Relaxed surfaces of CuBi3Zr2 (P-4m2)

Miller indices refer to the conventional cell with roughly a = 4.1 Å, c = 8.9 Å. A slab's termination, or an adsorbate's site, needn't be the most stable one. Unless it was free, the lattice is the bulk crystal's, which may come from another functional.

A (001) slab with H added as an adsorbate (6 Bi, 2 Cu, 1 H and 4 Zr atoms), relaxed in r2SCAN with the first 8 atoms held:
13
Lattice="4.0388 4.0388 0 -4.0388 4.0388 0 0 0 21.5727" pbc="T T F"
Bi 0 2.019 6.314
Bi 0 6.058 6.314
Zr -2.019 4.039 7.23
Zr 2.019 4.039 7.23
Cu 0 0 9.536
Bi -2.019 2.019 9.536
Bi 2.019 2.019 9.536
Cu 0 4.039 9.536
H 4.032 4.039 11.157
Zr -0.001 1.878 11.918
Zr -0.001 6.199 11.918
Bi -1.847 4.039 12.962
Bi 1.844 4.039 12.963

A (001) slab with S added as an adsorbate (6 Bi, 2 Cu, 1 S and 4 Zr atoms), relaxed in r2SCAN with the first 8 atoms held:
13
Lattice="4.0388 4.0388 0 -4.0388 4.0388 0 0 0 21.5727" pbc="T T F"
Bi 0 2.019 6.314
Bi 0 6.058 6.314
Zr -2.019 4.039 7.23
Zr 2.019 4.039 7.23
Cu 0 0 9.536
Bi -2.019 2.019 9.536
Bi 2.019 2.019 9.536
Cu 0 4.039 9.536
Zr -0.149 2.408 11.929
Zr -0.149 5.669 11.929
Bi -2.581 4.039 12.285
Bi 2.56 4.039 13.291
S 0.018 4.039 13.894

A (001) slab with S added as an adsorbate (6 Bi, 2 Cu, 1 S and 4 Zr atoms), relaxed in r2SCAN with the first 8 atoms held:
13
Lattice="4.0388 4.0388 0 -4.0388 4.0388 0 0 0 21.5727" pbc="T T F"
Bi 0 2.019 6.314
Bi 0 6.058 6.314
Zr -2.019 4.039 7.23
Zr 2.019 4.039 7.23
Cu 0 0 9.536
Bi -2.019 2.019 9.536
Bi 2.019 2.019 9.536
Cu 0 4.039 9.536
Zr 0.308 5.59 11.933
Zr -0.255 2.329 12.01
Bi 2.465 3.663 12.335
S -2.086 2.236 13.742
Bi -2.013 4.876 13.708

A (001) slab (6 Bi, 2 Cu and 4 Zr atoms), relaxed in r2SCAN with the first 8 atoms held:
12
Lattice="4.0388 4.0388 0 -4.0388 4.0388 0 0 0 21.5727" pbc="T T F"
Bi 0 2.019 6.314
Bi 0 6.058 6.314
Zr -2.019 4.039 7.23
Zr 2.019 4.039 7.23
Cu 0 0 9.536
Bi -2.019 2.019 9.536
Bi 2.019 2.019 9.536
Cu 0 4.039 9.536
Zr 0.001 2.02 11.859
Zr 0.001 6.058 11.859
Bi -2.018 4.039 12.769
Bi 2.022 4.039 12.776
